Relaxed structures from a DFT study of interstitial As in GaAl7N8 (Cm)

They can include metastable forms and reference structures, such as a clean host or a free molecule. Learned potentials proposed many of the starting structures, and made any amorphous part.

A periodic cell (Al28AsGa4N32, charge -3), relaxed in r2SCAN:
65
Lattice="-5.0094 -6.2314 -5.3961 5.0094 -6.2314 5.3961 -5.0098 -6.2314 5.3975" pbc="T T T"
Al -5.018 -7.855 -2.746
N -4.465 -6.255 -1.911
Al -2.62 -6.261 -1.925
Al -2.536 -9.383 -1.822
Al -7.512 -9.345 -1.797
Al -2.506 -3.123 -1.796
N -4.41 -9.302 -1.698
N -2.271 -6.282 -0.105
N -6.941 -12.49 0.044
N -1.982 -12.453 0.014
N -6.948 -9.361 -0.012
N -1.916 -9.361 -0.004
Al -0.021 -9.429 0
Al -4.859 -6.244 -0.042
Al -0.032 -3.209 -0.031
N -1.981 -3.053 0.017
Ga -5.026 -9.325 0.07
Al -5.043 -12.467 0.173
N 0.578 -10.953 0.889
Al -7.569 -10.903 0.87
Al -2.533 -10.903 0.91
Al -2.499 -7.81 0.908
Al -2.489 -4.664 0.887
N 0.562 -1.561 0.865
N -4.416 -10.893 0.977
N -4.392 -7.76 0.97
As 0.676 -6.29 1.131
N 0.754 -8.312 1.16
N 0.904 -4.045 1.311
N -6.97 -10.901 2.639
N -6.938 -14.06 2.673
Al -5.027 -14.067 2.703
N -1.893 -14.057 2.685
N -1.893 -10.892 2.683
Al -0.008 -10.899 2.666
Al -5.017 -10.839 2.747
Al -4.976 -7.751 2.727
N -1.877 -7.795 2.709
N -1.894 -4.671 2.713
Al 0.012 -7.811 2.82
Al 0.023 -4.673 2.817
N -4.319 -12.512 3.313
N -4.407 -15.594 3.616
Al -2.459 -12.482 3.586
N 0.621 -9.41 3.632
N -4.343 -9.26 3.566
Al -2.484 -9.349 3.594
N -4.338 -6.221 3.576
Al -2.451 -6.241 3.616
Al 2.457 -6.247 3.594
N 0.584 -6.247 3.872
Ga -5.439 -11.846 4.832
N -1.724 -12.482 5.323
N -1.891 -9.371 5.366
Ga 0.02 -9.379 5.428
Ga 4.966 -6.261 5.376
Al -2.448 -14.011 6.33
Al -2.428 -10.944 6.347
Al -2.574 -7.874 6.276
Al 2.467 -7.77 6.315
N 0.629 -10.941 6.361
N 0.587 -7.809 6.354
N -1.845 -14.032 8.15
Al 0.039 -10.927 8.126
N -1.817 -10.937 8.174

A periodic cell (Al28AsGa4N32, charge -1), relaxed in r2SCAN:
65
Lattice="-5.0094 -6.2314 -5.3961 5.0094 -6.2314 5.3961 -5.0098 -6.2314 5.3975" pbc="T T T"
Al -5.016 -7.81 -2.716
Al -2.62 -6.237 -2.245
N -4.361 -9.328 -1.842
Al -2.482 -9.312 -1.801
N -4.444 -6.237 -1.831
Al -2.483 -3.164 -1.803
As -1.616 -6.245 -0.287
Ga -5.064 -9.46 -0.054
N -6.976 -9.356 -0.06
N -1.931 -9.402 0.023
Al -0.009 -9.296 0.026
Al -0.008 -3.177 0.025
N -1.93 -3.08 0.021
Al -4.746 -6.237 0.135
Al -7.548 -10.901 0.755
N -4.395 -10.995 0.892
Al -2.51 -10.955 0.89
N 0.589 -10.881 0.888
N 0.588 -1.593 0.887
N -4.603 -7.987 0.979
N 0.806 -7.903 0.989
N -2.951 -6.234 1.004
N 0.804 -4.57 0.989
Al -2.679 -8.01 1.058
Al -2.68 -4.463 1.061
N -6.911 -14.071 2.507
N -6.911 -10.866 2.508
Al -5.008 -13.997 2.672
N -1.885 -14.02 2.673
Al -5.008 -10.941 2.672
N -1.885 -10.918 2.674
Al -0.008 -10.896 2.681
N -1.845 -7.925 2.748
Al 0.04 -7.828 2.688
Al 0.04 -4.647 2.688
N -1.845 -4.548 2.749
Al -5.051 -7.842 2.758
Al -2.497 -6.237 3.361
N -4.263 -12.469 3.503
N -4.399 -6.237 3.513
N -4.439 -15.531 3.621
Al -2.53 -15.521 3.598
Al -2.379 -12.469 3.588
N -4.439 -9.406 3.62
Al -2.53 -9.415 3.597
N 0.648 -9.378 3.555
N 0.579 -6.237 3.568
Al 2.48 -6.238 3.601
N -1.968 -9.35 5.336
Ga -0.056 -9.246 5.342
N -1.944 -6.237 5.274
N -1.844 -12.469 5.424
Al -0.042 -6.238 5.351
N 3.062 -6.239 5.379
Ga -4.429 -12.467 5.475
Al -2.539 -7.804 6.151
Al -2.325 -14.068 6.346
Al -2.325 -10.869 6.346
Al 2.5 -7.754 6.285
N 0.615 -7.712 6.287
N 0.405 -10.719 6.375
N -1.9 -14.033 8.176
N -1.901 -10.907 8.175
Al -0.042 -10.863 8.155
Ga -0.006 -12.468 10.751

A periodic cell (Al28AsGa4N32, charge +1), relaxed in r2SCAN:
65
Lattice="-5.0094 -6.2314 -5.3961 5.0094 -6.2314 5.3961 -5.0098 -6.2314 5.3975" pbc="T T T"
Al -5.045 -7.764 -2.622
Al -2.34 -3.089 -1.901
N -4.37 -9.321 -1.841
Al -2.481 -9.326 -1.831
N -4.423 -6.194 -1.791
Al -2.519 -6.213 -1.819
N -1.901 -6.291 -0.064
N -6.993 -12.414 0.03
N -1.955 -12.407 -0.042
Ga -0.043 -12.384 -0.031
Ga -5.038 -9.355 -0.015
N -6.983 -9.308 0.004
N -1.913 -9.342 -0.035
Al -0.013 -9.322 -0.008
Al -4.991 -6.226 0.01
N -1.952 -3.135 0.022
Al -2.537 -7.799 0.832
N -4.418 -10.942 0.884
Al -2.529 -10.88 0.862
Al -7.555 -10.85 0.897
N 0.582 -10.841 0.909
N -4.421 -7.778 0.881
N 0.611 -7.81 0.914
N 0.493 -4.672 0.943
Al -2.246 -4.839 1.006
N 0.411 -1.513 0.966
N -6.925 -13.997 2.646
Al -5.059 -10.946 2.638
N -1.977 -7.775 2.627
Al -5.046 -7.732 2.643
Al -4.994 -14.005 2.696
N -6.923 -10.927 2.664
N -1.931 -10.851 2.684
Al -0.003 -10.883 2.684
Al -0.011 -7.772 2.697
N -1.898 -13.993 2.769
N -1.849 -4.661 2.796
Al 0.017 -4.656 2.754
N 0.772 -9.353 3.447
Al -2.766 -9.325 3.396
N -4.385 -12.439 3.547
N -4.618 -9.343 3.505
N -4.43 -15.571 3.584
Al -2.526 -15.56 3.61
Al -2.5 -12.417 3.599
N -4.405 -6.239 3.575
Al -2.522 -6.222 3.607
N 0.602 -6.216 3.587
Al 2.487 -6.196 3.567
As -0.875 -8.705 5.002
N -2.601 -9.277 5.332
Ga -4.995 -12.501 5.361
N -1.903 -12.391 5.398
Al -4.922 -9.332 5.387
Al -0.011 -6.257 5.378
Ga 1.018 -9.574 5.561
Al -2.514 -13.976 6.284
Al -2.612 -10.913 6.308
N 0.793 -7.67 6.392
Al 2.675 -7.688 6.354
Al -2.754 -7.624 6.371
N 0.875 -11.171 6.461
N -1.893 -10.873 8.042
N -1.902 -13.948 8.061
Al 0.019 -10.913 8.101

A periodic cell (Al28AsGa4N32, charge +3), relaxed in r2SCAN:
65
Lattice="-5.0094 -6.2314 -5.3961 5.0094 -6.2314 5.3961 -5.0098 -6.2314 5.3975" pbc="T T T"
Al -4.067 -7.758 -2.607
N -4.265 -9.393 -1.779
N -4.303 -6.18 -1.757
Al -2.376 -9.471 -1.703
Al -2.399 -6.087 -1.714
Al -5.083 -12.355 -0.057
Ga -0.022 -12.451 -0.005
N -6.936 -12.38 -0.029
N -6.958 -9.348 -0.013
Ga -5.004 -9.339 0.012
Al -4.997 -6.291 -0.013
N -1.87 -9.352 0.069
Al 0.007 -9.358 0.065
N -1.909 -6.196 0.052
N -2.2 -3.013 0.125
Al -7.517 -10.876 0.927
N -4.386 -10.94 0.921
Al -2.499 -10.907 0.907
N 0.624 -10.897 0.93
N -4.367 -7.767 0.925
Al -2.481 -7.784 0.909
N 0.642 -7.83 0.93
Al -2.635 -4.743 0.936
N 0.756 -4.714 0.931
N 0.732 -1.559 0.903
As -1.004 -2.708 1.559
N -2.183 -14.095 2.546
N -1.851 -10.967 2.679
Al -4.974 -10.897 2.695
Al 0.037 -10.935 2.694
N -6.863 -10.847 2.722
Al -4.989 -7.801 2.699
N -1.854 -7.769 2.69
Al 0.032 -7.779 2.696
N -1.938 -4.661 2.707
Al 0.065 -4.688 2.701
N -7.051 -14.006 2.768
Al -5.08 -14.023 2.774
Al -2.399 -9.367 3.434
N -4.307 -9.355 3.526
N -4.518 -15.598 3.625
N -4.403 -12.477 3.558
Al -2.488 -12.485 3.573
N 0.612 -9.355 3.564
Al 2.525 -9.308 3.597
N -4.387 -6.259 3.575
Al -2.51 -6.253 3.595
Al 2.505 -6.256 3.585
N 0.605 -6.234 3.599
Al -2.648 -15.63 3.67
N -1.865 -12.543 5.343
Al -4.088 -9.408 5.32
Ga -0.053 -9.418 5.349
Ga -4.969 -12.474 5.421
N -2.088 -9.393 5.358
N 3.013 -6.239 5.392
Al 2.078 -7.616 6.203
Al -2.486 -14.045 6.308
Al -2.37 -11.053 6.338
N 0.515 -10.966 6.323
Al -2.187 -7.723 6.261
N 0.239 -7.738 6.302
N -1.877 -14.023 8.104
N -1.862 -10.956 8.117
Al -0.003 -10.954 8.127

A periodic cell (Al28AsGa4N32, charge +5), relaxed in r2SCAN:
65
Lattice="-5.0094 -6.2314 -5.3961 5.0094 -6.2314 5.3961 -5.0098 -6.2314 5.3975" pbc="T T T"
Al -4.993 -7.767 -2.758
N -4.441 -6.211 -1.853
N -4.349 -9.253 -1.831
Al -2.545 -6.154 -1.811
Al -2.475 -3.136 -1.826
Al -2.478 -9.179 -1.743
N -6.928 -9.348 -0.051
Ga -9.968 -12.411 0.003
N -6.839 -12.424 0.038
Al -4.947 -12.426 0.02
Ga -4.991 -9.343 -0.03
N -1.845 -9.345 -0.01
N -1.746 -3.081 -0.021
N -2.178 -6.074 0.136
Al -7.469 -10.885 0.911
N -4.348 -10.883 0.9
Al -2.464 -10.895 0.882
N 0.668 -10.844 0.891
Al -2.36 -7.878 0.909
N -4.321 -7.592 0.926
As -1.503 -4.594 0.891
N 0.329 -4.613 0.912
N 0.693 -1.507 0.896
N 0.632 -7.824 0.953
Al -3.598 -5.83 1.585
N -2.227 -4.707 2.513
Al -5.004 -13.971 2.684
N -1.872 -14.049 2.668
N -6.884 -13.932 2.738
N -6.878 -10.884 2.71
Al -4.988 -10.87 2.663
N -1.849 -10.877 2.663
Al 0.033 -10.871 2.658
Al -5.015 -7.818 2.697
Al 0.035 -7.771 2.722
N -1.868 -7.746 2.696
Al 0.785 -4.644 2.753
Al -2.469 -12.449 3.446
N -4.344 -6.165 3.422
N -4.352 -12.42 3.483
N -4.343 -9.322 3.524
Al -2.459 -9.343 3.547
N -4.462 -15.521 3.609
Al -2.56 -15.545 3.56
N 0.657 -9.336 3.567
N 0.632 -6.244 3.615
Al -2.36 -6.261 3.709
Al 2.522 -6.336 3.65
Al -0.203 -12.553 5.19
Ga -4.421 -12.515 5.324
N -2.094 -12.51 5.335
Al -4.738 -9.189 5.296
Al -4.963 -15.56 5.414
N -1.996 -9.284 5.373
Ga 0.019 -9.274 5.359
N 3.121 -6.239 5.389
Al -2.488 -14.102 6.325
Al -1.924 -10.888 6.256
N 0.655 -7.754 6.312
Al 2.536 -7.773 6.309
Al -2.444 -7.723 6.336
N 0.052 -10.995 6.355
N -1.865 -14.037 8.094
N -2.162 -10.875 8.137
Al -0.236 -10.778 8.273

A periodic cell (Al28AsGa4N32, charge -2, atomic moments summing to 0.4 μB), relaxed in r2SCAN:
65
Lattice="-5.0094 -6.2314 -5.3961 5.0094 -6.2314 5.3961 -5.0098 -6.2314 5.3975" pbc="T T T"
Al -5.015 -7.807 -2.708
Al -2.662 -6.237 -2.42
N -4.363 -9.333 -1.832
Al -2.477 -9.321 -1.796
N -4.483 -6.238 -1.794
Al -2.477 -3.154 -1.796
As -1.664 -6.237 -0.377
Ga -5.084 -9.472 -0.039
N -6.996 -9.399 -0.031
N -1.933 -9.399 0.024
Al -0.015 -9.287 0.019
Al -0.015 -3.187 0.019
N -1.933 -3.077 0.024
Al -4.755 -6.237 0.137
Al -7.571 -10.994 0.816
N -4.376 -10.998 0.89
Al -2.496 -10.953 0.898
N 0.546 -10.853 0.882
N 0.545 -1.621 0.881
N -4.606 -7.99 0.985
Al -2.678 -8.005 1.042
N 0.785 -7.889 0.983
N -2.945 -6.237 0.981
N 0.785 -4.586 0.983
Al -2.678 -4.469 1.042
N -6.845 -14.147 2.538
N -6.845 -10.79 2.538
Al -4.983 -14.009 2.677
N -1.886 -14.029 2.688
Al -4.983 -10.928 2.677
N -1.886 -10.909 2.688
Al -0.005 -10.901 2.689
N -1.839 -7.93 2.727
Al 0.042 -7.829 2.687
Al 0.041 -4.646 2.687
N -1.839 -4.544 2.727
Al -5.05 -7.843 2.764
Al -2.479 -6.237 3.341
N -4.245 -12.469 3.499
N -4.388 -6.237 3.514
N -4.416 -15.543 3.627
Al -2.519 -15.538 3.619
Al -2.363 -12.469 3.604
N -4.416 -9.394 3.627
Al -2.519 -9.399 3.618
N 0.647 -9.374 3.565
N 0.599 -6.238 3.556
Al 2.49 -6.238 3.603
N -1.891 -6.237 5.19
Al -0.019 -6.237 5.339
N -1.852 -12.469 5.443
N -1.986 -9.307 5.365
Ga -0.074 -9.234 5.357
Ga -5.006 -6.237 5.372
N 3.067 -6.238 5.384
Ga -4.51 -12.469 5.459
Al -2.562 -7.712 6.212
Al -2.341 -14.081 6.346
Al -2.341 -10.856 6.346
Al 2.513 -7.754 6.295
N 0.633 -7.708 6.287
N 0.403 -10.716 6.381
N -1.9 -14.022 8.175
N -1.9 -10.916 8.175
Al -0.041 -10.863 8.16

A periodic cell (Al28AsGa4N32, atomic moments summing to 0.6 μB), relaxed in r2SCAN:
65
Lattice="-5.0094 -6.2314 -5.3961 5.0094 -6.2314 5.3961 -5.0098 -6.2314 5.3975" pbc="T T T"
Al -5.022 -7.823 -2.725
Al -2.629 -6.238 -2.306
N -4.449 -6.237 -1.867
N -4.379 -9.333 -1.836
Al -2.502 -9.321 -1.803
Al -2.502 -3.155 -1.803
As -1.458 -6.238 -0.42
N -6.966 -9.351 -0.06
Ga -5.056 -9.433 -0.041
N -1.936 -9.317 0.027
Al -0.002 -9.293 0.026
N -1.936 -3.158 0.027
Al -0.002 -3.183 0.027
Al -4.763 -6.237 0.077
N -2.882 -6.238 0.652
Al -7.55 -10.875 0.772
N -4.386 -10.971 0.888
Al -2.504 -10.928 0.882
N 0.586 -10.876 0.887
N 0.586 -1.599 0.887
N -4.626 -7.932 1.008
N 0.792 -7.903 1.001
N 0.793 -4.572 1.001
Al -2.728 -7.979 1.103
Al -2.728 -4.496 1.103
N -6.913 -14.096 2.519
N -6.912 -10.842 2.518
Al -4.996 -14.009 2.664
N -1.883 -14.043 2.661
Al -4.996 -10.928 2.663
N -1.883 -10.893 2.661
Al -0.013 -10.883 2.672
Al 0.021 -7.815 2.698
Al 0.021 -4.66 2.698
N -1.885 -7.867 2.756
Al -5.063 -7.826 2.793
N -1.885 -4.607 2.756
N -4.242 -12.469 3.471
Al -2.366 -12.468 3.543
N -4.381 -6.238 3.543
Al -2.484 -6.237 3.525
N -4.438 -15.537 3.624
Al -2.532 -15.53 3.601
N -4.438 -9.401 3.624
Al -2.532 -9.407 3.602
N 0.63 -9.373 3.561
N 0.562 -6.237 3.585
Al 2.461 -6.238 3.615
N -1.957 -9.355 5.337
N -1.895 -12.469 5.409
Ga -0.047 -9.273 5.355
N -1.932 -6.237 5.351
Al -0.021 -6.238 5.377
N 3.057 -6.237 5.389
Ga -4.301 -12.469 5.47
Al -2.541 -7.831 6.169
Al 2.506 -7.778 6.278
N 0.624 -7.736 6.284
Al -2.319 -14.08 6.362
Al -2.319 -10.858 6.363
N 0.383 -10.774 6.405
N -1.911 -14.025 8.193
N -1.911 -10.913 8.193
Al -0.054 -10.881 8.19
Ga -0.016 -12.469 10.771

A periodic cell (Al28AsGa4N32, charge +2, atomic moments summing to 0.6 μB), relaxed in r2SCAN:
65
Lattice="-5.0094 -6.2314 -5.3961 5.0094 -6.2314 5.3961 -5.0098 -6.2314 5.3975" pbc="T T T"
Al -5.006 -7.768 -2.713
N -4.408 -9.349 -1.835
Al -2.434 -9.339 -1.806
N -4.454 -6.185 -1.785
Al -2.484 -6.196 -1.847
Al -2.465 -3.124 -1.766
Ga -5.234 -9.476 -0.071
Ga -10.009 -12.467 0.007
N -1.93 -12.451 0.012
N -6.874 -12.438 0.014
Al -4.975 -12.429 0.029
N -1.632 -9.452 -0.035
N -7.135 -9.352 -0.019
As -3.373 -7.723 0.026
N -1.858 -6.202 0.019
N -1.884 -3.107 0.018
Al -7.509 -10.945 0.937
N -4.37 -10.86 0.909
Al -2.449 -10.881 0.895
N -4.958 -7.656 0.887
Al -2.497 -4.646 0.921
N 0.601 -4.581 0.936
N 0.638 -1.571 0.927
N 0.663 -10.927 0.954
Al -1.395 -7.881 1.05
N 0.521 -7.806 0.953
N -6.898 -13.997 2.692
Al -5.008 -14.002 2.67
N -1.884 -13.995 2.695
N -6.873 -10.879 2.705
N -1.892 -10.855 2.694
Al 0.001 -10.857 2.689
Al -4.984 -10.849 2.685
N -1.89 -4.669 2.7
Al -0.007 -4.672 2.695
N -1.71 -7.778 2.833
Al -5.088 -7.748 2.766
Al 0.204 -7.761 2.909
N -4.377 -15.563 3.509
Al -2.511 -15.56 3.517
N -4.392 -12.433 3.495
Al -2.515 -12.427 3.524
N 0.677 -9.379 3.608
N -4.404 -9.293 3.585
Al -2.488 -9.31 3.607
N -4.361 -6.224 3.554
Al -2.454 -6.224 3.608
Al 2.526 -6.171 3.626
N 0.649 -6.149 3.646
Al -4.747 -15.694 5.313
Ga -4.835 -12.343 5.325
Al -0.256 -12.255 5.333
N -2.099 -12.377 5.365
Al -5 -9.299 5.402
N -1.942 -9.321 5.407
Ga 0.004 -9.312 5.421
Al -2.48 -13.976 6.317
N 0.609 -10.933 6.3
Al -2.542 -10.822 6.329
Al -2.484 -7.76 6.296
Al 2.524 -7.776 6.293
N 0.637 -7.728 6.308
N -1.985 -13.992 8.139
N -1.877 -10.89 8.085
Al 0.019 -10.906 8.078

A periodic cell (Al28AsGa4N32, charge +4, atomic moments summing to 0.8 μB), relaxed in r2SCAN:
65
Lattice="-5.0094 -6.2314 -5.3961 5.0094 -6.2314 5.3961 -5.0098 -6.2314 5.3975" pbc="T T T"
Al -5.162 -7.758 -2.636
N -4.402 -9.346 -1.881
N -4.403 -6.256 -1.848
Al -2.505 -6.227 -1.823
Al -2.425 -9.346 -1.718
Al -0.43 -3.115 -0.205
Al -4.907 -12.312 -0.074
Al -4.907 -6.38 -0.074
N -1.986 -12.468 0.012
Ga -0.014 -12.47 0.009
N -6.815 -12.398 -0.026
N -6.955 -9.346 0.023
N -1.869 -9.346 0.043
N -1.987 -6.225 0.012
Ga -0.015 -6.223 0.009
N -2.276 -3.115 -0.023
Ga -5.023 -9.346 0.054
Al 0.023 -9.346 0.063
Al -7.512 -10.921 0.902
N -4.35 -10.898 0.935
Al -2.474 -10.88 0.94
N 0.614 -10.915 0.927
N -4.35 -7.795 0.935
Al -2.474 -7.812 0.94
N 0.614 -7.778 0.927
N 0.317 -4.475 0.914
N 0.317 -1.755 0.913
Al -2.584 -4.742 0.953
N -6.831 -14.023 2.746
N -2.015 -14.011 2.728
N -6.909 -10.918 2.69
Al -5.017 -10.907 2.687
N -1.917 -10.893 2.743
Al -0.034 -10.927 2.686
Al -5.018 -7.786 2.687
N -1.917 -7.8 2.743
Al -0.034 -7.766 2.686
N -2.015 -4.682 2.728
Al -0.152 -4.703 2.76
Al -4.915 -14.011 2.867
Al 2.446 -9.347 3.441
N 0.576 -9.346 3.47
N 0.606 -6.205 3.548
Al -2.53 -15.578 3.65
N -4.385 -12.412 3.61
Al -2.511 -12.422 3.638
N -4.496 -9.346 3.603
Al -2.581 -9.347 3.587
N -4.385 -6.281 3.61
Al -2.511 -6.271 3.639
Al 2.504 -6.234 3.574
N -4.396 -15.578 3.67
Ga 0.448 -9.346 5.316
N -1.806 -12.527 5.37
N -2.026 -9.347 5.469
Al -2.503 -14.004 6.299
Al -1.572 -11.009 6.309
N 0.428 -10.979 6.339
Al -1.572 -7.685 6.309
N 0.428 -7.714 6.339
Al 2.425 -7.719 6.349
As -3.52 -9.347 6.711
N -1.9 -14.006 8.086
N -1.822 -10.902 8.143
Al 0.094 -10.913 8.263

A periodic cell (Al28AsGa4N32, charge +5), relaxed in r2SCAN:
65
Lattice="-5.0094 -6.2314 -5.3961 5.0094 -6.2314 5.3961 -5.0098 -6.2314 5.3975" pbc="T T T"
Al -4.988 -7.906 -2.684
Al -7.449 -9.407 -1.83
N -4.319 -9.382 -1.77
As -1.644 -6.274 -1.768
Al -2.446 -9.416 -1.726
N -4.826 -6.331 -1.722
Al -2.431 -3.085 -1.739
N -6.97 -9.389 0
Ga -5.024 -9.364 0.022
N -1.881 -6.28 0.011
N -1.896 -3.174 0.019
Ga 0.014 -0.045 0.031
Al -5.01 -6.289 0.122
Al -0.006 -3.142 0.068
N -1.776 -9.42 0.152
Al -2.617 -11.054 0.751
Al -7.46 -10.957 0.823
N -4.456 -10.983 0.9
Al -2.535 -7.822 0.911
Al -2.491 -4.684 0.936
N 0.551 -10.842 1.018
N 0.635 -7.909 0.968
N -4.38 -7.817 0.984
N 0.659 -4.64 0.983
N 0.64 -1.611 0.966
Al -0.89 -9.695 2.003
Al -4.825 -14.145 2.618
N -1.913 -14.083 2.684
Al -4.299 -10.899 2.719
N -2.248 -10.854 2.682
N -1.772 -7.953 2.681
Al -5.018 -7.818 2.75
N -1.841 -4.753 2.7
N -6.826 -14.066 2.757
N -7.248 -11.053 2.767
Al 0.174 -7.686 2.78
Al 0.05 -4.683 2.753
Al 0.897 -11.179 2.853
N -4.326 -15.647 3.534
N 0.558 -9.428 3.475
N -4.814 -12.477 3.576
Al -1.753 -12.459 3.601
N -4.338 -6.285 3.594
Al -2.453 -6.282 3.599
Al 2.566 -6.252 3.6
N -4.453 -9.342 3.679
N 0.666 -6.204 3.653
Al -2.61 -9.272 3.807
Al -4.818 -15.59 5.258
Ga 0 -9.42 5.398
N -1.903 -6.296 5.41
Al -0.009 -6.285 5.408
N 3.098 -6.309 5.388
N -1.945 -12.482 5.468
N -1.924 -9.364 5.49
Ga -4.804 -12.478 5.555
Al -2.462 -14.067 6.314
N 0.648 -10.983 6.317
Al -2.506 -7.812 6.339
N 0.647 -7.811 6.254
Al 2.532 -7.844 6.294
Al -2.465 -10.921 6.379
N -1.903 -14.061 8.107
Al 0.054 -10.979 8.099
N -1.833 -10.922 8.157

A periodic cell (Al28AsGa4N32, charge +1), relaxed in r2SCAN:
65
Lattice="-5.0094 -6.2314 -5.3961 5.0094 -6.2314 5.3961 -5.0098 -6.2314 5.3975" pbc="T T T"
Al -5.045 -7.849 -2.754
Al -2.77 -6.252 -2.004
N -4.621 -6.236 -1.891
Al -7.532 -9.384 -1.831
Al -2.519 -9.352 -1.788
N -4.402 -9.341 -1.822
Al -2.5 -3.161 -1.798
As -0.868 -6.877 -0.393
N -2.596 -6.304 -0.068
N -6.967 -9.402 -0.044
Ga -5.052 -9.425 -0.028
N -1.982 -9.39 0.031
Al -4.928 -6.247 -0.01
N -1.904 -3.188 0.001
N -4.427 -10.971 0.914
Al -2.545 -10.958 0.895
Al -7.538 -10.929 0.863
N 0.593 -10.869 0.884
Al -2.608 -4.67 0.909
N 0.59 -1.572 0.881
Al -2.755 -7.952 0.979
N 0.793 -7.913 0.992
N -4.601 -7.83 0.968
N 0.88 -4.397 1.071
N -6.985 -14.031 2.628
Al -0.05 -10.863 2.636
N -1.915 -7.813 2.649
N -1.893 -4.706 2.644
N -1.901 -14.093 2.664
Al -5.019 -14.04 2.694
N -6.941 -10.959 2.685
Al -5.014 -10.932 2.688
N -1.915 -10.882 2.664
Al 0.013 -7.803 2.691
Al 0.017 -4.666 2.705
Al -5.046 -7.817 2.778
N -4.239 -12.463 3.445
Al -2.345 -12.49 3.493
N 0.626 -9.368 3.54
N -4.408 -15.594 3.586
N -4.424 -9.387 3.608
Al -2.521 -9.364 3.578
N -4.368 -6.259 3.555
Al -2.48 -6.252 3.565
N 0.579 -6.239 3.582
Al 2.482 -6.249 3.609
N -1.901 -9.286 5.333
Al -5.021 -15.557 5.377
N -1.957 -12.44 5.42
Al -4.994 -9.355 5.408
Ga 0.019 -9.31 5.357
Al -0.013 -6.255 5.387
N 3.033 -6.27 5.399
N -1.913 -6.234 5.362
Ga 4.98 -6.225 5.38
Ga -3.997 -12.236 5.563
Al -2.536 -7.778 6.229
N 0.498 -10.911 6.338
N 0.614 -7.766 6.309
Al 2.497 -7.835 6.282
Al -2.338 -14.125 6.355
Al -2.243 -10.732 6.409
N -1.901 -14.047 8.166
N -1.846 -10.915 8.199
Al 0.021 -10.925 8.151

A periodic cell (Al28AsGa4N32, charge +5), relaxed in HSE06:
65
Lattice="-5.0094 -6.2314 -5.3961 5.0094 -6.2314 5.3961 -5.0098 -6.2314 5.3975" pbc="T T T"
Al -4.992 -7.771 -2.759
N -4.444 -6.213 -1.856
N -4.348 -9.255 -1.828
Al -2.548 -6.153 -1.805
Al -2.473 -3.136 -1.826
Al -2.475 -9.177 -1.745
N -6.925 -9.353 -0.054
Ga -9.967 -12.41 0.006
N -6.838 -12.424 0.038
Al -4.944 -12.428 0.022
Ga -4.993 -9.349 -0.032
N -1.845 -9.341 -0.011
N -1.748 -3.087 -0.018
N -2.196 -6.06 0.146
Al -7.466 -10.887 0.913
N -4.348 -10.883 0.899
Al -2.462 -10.894 0.88
N 0.668 -10.844 0.891
Al -2.364 -7.873 0.906
N -4.324 -7.595 0.924
As -1.511 -4.594 0.89
N 0.305 -4.615 0.913
N 0.695 -1.509 0.892
N 0.639 -7.821 0.952
Al -3.606 -5.833 1.587
N -2.233 -4.705 2.503
N -1.871 -14.053 2.666
Al -5.003 -13.969 2.686
N -6.884 -13.927 2.74
N -6.877 -10.887 2.713
Al -4.985 -10.87 2.665
N -1.85 -10.874 2.66
Al 0.033 -10.869 2.659
Al -5.013 -7.817 2.695
Al 0.039 -7.771 2.721
N -1.867 -7.742 2.693
Al 0.777 -4.645 2.749
Al -2.464 -12.449 3.438
N -4.344 -6.163 3.422
N -4.349 -12.419 3.487
N -4.341 -9.319 3.525
Al -2.454 -9.34 3.549
N -4.465 -15.521 3.61
Al -2.563 -15.546 3.559
N 0.658 -9.337 3.57
N 0.636 -6.243 3.617
Al -2.357 -6.258 3.708
Al 2.526 -6.341 3.652
Al -0.206 -12.559 5.187
Ga -4.405 -12.504 5.331
N -2.099 -12.51 5.331
Al -4.75 -9.189 5.294
Al -4.962 -15.557 5.417
N -1.986 -9.285 5.373
Ga 0.022 -9.273 5.361
N 3.127 -6.239 5.39
Al -2.479 -14.107 6.325
Al -1.919 -10.889 6.255
N 0.657 -7.755 6.313
Al 2.538 -7.773 6.307
Al -2.44 -7.726 6.335
N 0.045 -10.997 6.357
N -1.863 -14.04 8.095
N -2.167 -10.877 8.134
Al -0.239 -10.777 8.278

A periodic cell (Al28AsGa4N32, charge +4, net moment 1 μB), relaxed in HSE06:
65
Lattice="-5.0094 -6.2314 -5.3961 5.0094 -6.2314 5.3961 -5.0098 -6.2314 5.3975" pbc="T T T"
Al -5.162 -7.762 -2.637
N -4.399 -9.346 -1.886
N -4.401 -6.259 -1.854
Al -2.502 -6.232 -1.823
Al -2.423 -9.347 -1.72
Al -0.448 -3.115 -0.214
Al -4.904 -12.311 -0.08
Al -4.904 -6.382 -0.08
N -1.983 -12.47 0.012
N -6.811 -12.398 -0.027
N -6.952 -9.346 0.026
N -1.869 -9.346 0.044
N -1.983 -6.223 0.012
Ga -0.015 -6.22 0.01
N -2.287 -3.115 -0.026
Ga -5.02 -9.347 0.051
Al 0.022 -9.347 0.067
Al -7.51 -10.921 0.903
N -4.348 -10.899 0.932
Al -2.47 -10.882 0.94
N 0.614 -10.918 0.928
N -4.348 -7.794 0.932
Al -2.47 -7.811 0.94
N 0.614 -7.775 0.928
N 0.324 -4.464 0.91
N 0.324 -1.766 0.91
Al -2.579 -4.744 0.955
N -6.829 -14.024 2.746
N -2.016 -14.01 2.729
N -6.91 -10.919 2.691
Al -5.017 -10.908 2.683
N -1.92 -10.888 2.747
Al -0.036 -10.929 2.685
Al -5.017 -7.785 2.683
N -1.92 -7.805 2.747
Al -0.036 -7.764 2.685
N -2.016 -4.682 2.729
Al -0.152 -4.699 2.759
Al -4.916 -14.012 2.873
Al 2.442 -9.346 3.432
N 0.571 -9.346 3.472
N 0.608 -6.202 3.542
N -4.384 -12.41 3.613
Al -2.509 -12.421 3.639
N -4.503 -9.346 3.602
Al -2.587 -9.346 3.593
N -4.384 -6.283 3.613
Al -2.509 -6.272 3.639
Al 2.507 -6.23 3.573
N -4.393 -15.578 3.675
Al -2.526 -15.578 3.653
Ga 0.472 -9.346 5.321
N -1.801 -12.527 5.369
Ga 4.995 -6.241 5.406
N -2.066 -9.347 5.494
Al -2.5 -14.003 6.299
Al -1.572 -11.012 6.314
N 0.426 -10.977 6.337
Al -1.573 -7.681 6.314
N 0.426 -7.716 6.337
Al 2.43 -7.717 6.351
As -3.531 -9.346 6.697
N -1.901 -14.005 8.087
N -1.82 -10.9 8.142
Al 0.093 -10.913 8.269
